Relaxed crystal structures

Ni21Ga2B6 (Fm-3m), relaxed in r2SCAN:
{"group": "Fm-3m", "cell": {"a": 10.371}, "sites": [["Ni", "4a", 0, 0, 0], ["Ni", "32f", 0.3823, 0.3823, 0.3823], ["Ni", "48h", 0, 0.1686, 0.1686], ["Ga", "8c", 0.25, 0.25, 0.25], ["B", "24e", 0.2738, 0, 0]]}

Nb2Ni21B6 (Fm-3m), relaxed in r2SCAN:
{"group": "Fm-3m", "cell": {"a": 10.43}, "sites": [["Ni", "4a", 0, 0, 0], ["Ni", "32f", 0.3841, 0.3841, 0.3841], ["Ni", "48h", 0, 0.1702, 0.1702], ["Nb", "8c", 0.25, 0.25, 0.25], ["B", "24e", 0.2676, 0, 0]]}

V2Ni21B6 (Fm-3m), relaxed in r2SCAN:
{"group": "Fm-3m", "cell": {"a": 10.342}, "sites": [["Ni", "4a", 0, 0, 0], ["Ni", "32f", 0.3813, 0.3813, 0.3813], ["Ni", "48h", 0, 0.1702, 0.1702], ["V", "8c", 0.25, 0.25, 0.25], ["B", "24e", 0.2693, 0, 0]]}

Fe3Ni20B6 (Fm-3m), relaxed in r2SCAN:
{"group": "Fm-3m", "cell": {"a": 10.371}, "sites": [["Fe", "4a", 0, 0, 0], ["Ni", "32f", 0.382, 0.382, 0.382], ["Ni", "48h", 0, 0.1694, 0.1694], ["Fe", "8c", 0.25, 0.25, 0.25], ["B", "24e", 0.2724, 0, 0]]}

Nb2Ni21Be6 (Fm-3m), relaxed in r2SCAN:
{"group": "Fm-3m", "cell": {"a": 10.607}, "sites": [["Ni", "4a", 0, 0, 0], ["Ni", "32f", 0.3805, 0.3805, 0.3805], ["Ni", "48h", 0, 0.1712, 0.1712], ["Nb", "8c", 0.25, 0.25, 0.25], ["Be", "24e", 0.2705, 0, 0]]}

Ni21Be2B6 (Fm-3m), relaxed in r2SCAN:
{"group": "Fm-3m", "cell": {"a": 10.277}, "sites": [["Ni", "4a", 0, 0, 0], ["Ni", "32f", 0.3794, 0.3794, 0.3794], ["Ni", "48h", 0, 0.169, 0.169], ["Be", "8c", 0.25, 0.25, 0.25], ["B", "24e", 0.2754, 0, 0]]}
